Relaxed point defects in SiC (F-43m)

Each is one defect in a periodic cell, named by the atoms that it adds and removes. Nearby atoms may have rearranged, and its site needn't be the most stable one. Unless it was free, the lattice is the bulk crystal's, which may come from another functional.

One interstitial Si atom (C72Si73, charge +4), relaxed in r2SCAN+rVV10:
145
Lattice="-8.7047 -6.5285 6.5285 -8.7047 -6.5285 -6.5285 8.7047 -6.5285 6.5285" pbc="T T T"
Si -8.724 -8.704 -4.323
Si -6.533 -6.51 -4.323
C -5.442 -9.791 -3.264
C -7.618 -7.619 -3.265
C -5.439 -5.435 -3.26
Si -13.041 -10.85 -2.178
Si -10.882 -8.704 -2.177
Si -6.53 -8.705 -2.177
Si -8.701 -6.527 -2.178
Si -4.358 -6.527 -2.177
C -9.788 -11.961 -1.082
C -14.126 -11.938 -1.068
C -11.963 -9.785 -1.082
C -7.619 -9.79 -1.09
C -3.258 -9.799 -1.097
C -9.801 -7.609 -1.097
C -5.442 -7.618 -1.09
C -3.272 -5.448 -1.083
Si -13.042 -13.039 0.017
Si -0.037 -13.023 0.033
Si -10.882 -10.879 -0.001
Si -6.534 -10.899 -0.031
Si -2.176 -10.879 -0.003
Si -8.724 -8.705 -0.031
Si -4.336 -8.703 -0.031
Si -6.527 -6.51 -0.031
Si -2.178 -6.529 -0.001
Si -0.018 -4.37 0.016
Si -4.355 -4.348 -0.006
Si -2.209 -2.174 0.015
C -14.125 -14.124 1.118
C -9.787 -14.138 1.095
C -11.965 -11.962 1.095
C -7.609 -11.959 1.096
C -3.26 -11.975 1.08
C 1.095 -11.978 1.078
C -9.786 -9.78 1.096
C -5.421 -9.814 1.057
C -1.083 -9.799 1.079
C -7.638 -7.596 1.057
C -3.273 -7.628 1.096
C 1.085 -7.622 1.093
C -5.45 -5.449 1.095
C -1.094 -5.447 1.094
C -3.272 -3.27 1.094
C 1.066 -3.285 1.116
C -1.081 -1.1 1.078
Si -6.53 -8.705 1.964
Si -8.741 -10.914 2.141
Si -4.319 -6.493 2.141
Si -13.04 -15.234 2.206
Si -10.881 -13.057 2.177
Si -6.533 -13.087 2.156
Si -2.176 -13.057 2.176
Si -13.064 -10.875 2.18
Si -4.337 -10.897 2.158
Si 0.001 -10.877 2.178
Si -10.913 -8.705 2.159
Si -2.146 -8.703 2.158
Si 2.175 -8.704 2.183
Si 0.004 -6.534 2.181
Si -2.178 -4.351 2.176
Si 2.178 -4.37 2.205
C -5.421 -11.997 3.242
C -3.235 -9.814 3.243
C -9.823 -7.595 3.243
C -5.441 -16.319 3.265
C -3.258 -14.152 3.256
C -11.962 -14.137 3.271
C -7.617 -14.145 3.265
C -9.785 -11.96 3.276
C -1.082 -11.976 3.256
C -11.97 -9.79 3.265
C -7.584 -9.759 3.297
C 1.088 -9.795 3.261
C -5.474 -7.65 3.296
C -1.089 -7.618 3.266
C 3.261 -7.614 3.261
C -3.273 -5.449 3.275
C 1.085 -5.446 3.269
C -1.097 -3.271 3.271
Si -10.914 -10.897 4.349
Si -2.147 -6.511 4.35
Si -8.723 -17.38 4.351
Si -10.881 -15.233 4.351
Si -6.529 -15.233 4.351
Si -8.723 -13.087 4.351
Si -4.336 -13.086 4.351
Si -6.53 -11.092 4.352
Si -2.145 -10.898 4.353
Si 2.175 -10.873 4.351
Si -8.916 -8.704 4.352
Si -6.529 -8.705 4.352
Si -4.143 -8.704 4.351
Si 0.008 -8.704 4.351
Si 4.342 -8.704 4.351
Si 2.175 -6.535 4.352
Si -6.529 -6.317 4.351
Si 0.002 -4.353 4.352
Si 4.347 -4.353 4.351
C -7.618 -16.32 5.437
C -9.801 -14.152 5.447
C -5.441 -14.146 5.437
C -3.274 -11.96 5.427
C 1.085 -11.963 5.434
C -5.474 -9.759 5.406
C -1.089 -9.79 5.438
C 3.262 -9.794 5.441
C -7.584 -7.649 5.406
C 1.088 -7.614 5.442
C 5.439 -7.617 5.438
C 3.265 -5.445 5.434
C -7.637 -11.999 5.461
C -9.823 -9.814 5.46
C -3.237 -7.595 5.46
Si -6.534 -17.378 6.546
Si -8.702 -15.234 6.528
Si -4.357 -15.232 6.529
Si -6.526 -13.087 6.547
Si -2.178 -13.057 6.527
Si 0.005 -10.875 6.522
Si -2.146 -8.705 6.544
Si 2.175 -8.704 6.52
Si 0.001 -6.531 6.524
Si 4.346 -6.533 6.522
Si -4.318 -10.914 6.562
Si -6.53 -8.704 6.739
C -5.44 -16.315 7.621
C -3.272 -14.138 7.608
C -5.45 -11.959 7.608
C -1.094 -11.962 7.608
C -3.273 -9.78 7.607
C 1.086 -9.786 7.61
C 3.265 -7.622 7.61
Si -4.356 -13.06 8.708
Si -0.017 -13.039 8.686
Si -2.178 -10.879 8.704
Si 2.179 -10.85 8.684
Si 0.003 -8.703 8.702
Si 4.348 -8.704 8.702
C -3.272 -11.96 9.785
C 1.068 -11.939 9.77
C -1.096 -9.785 9.784
Si -2.208 -13.039 10.882
C -1.08 -11.977 11.955
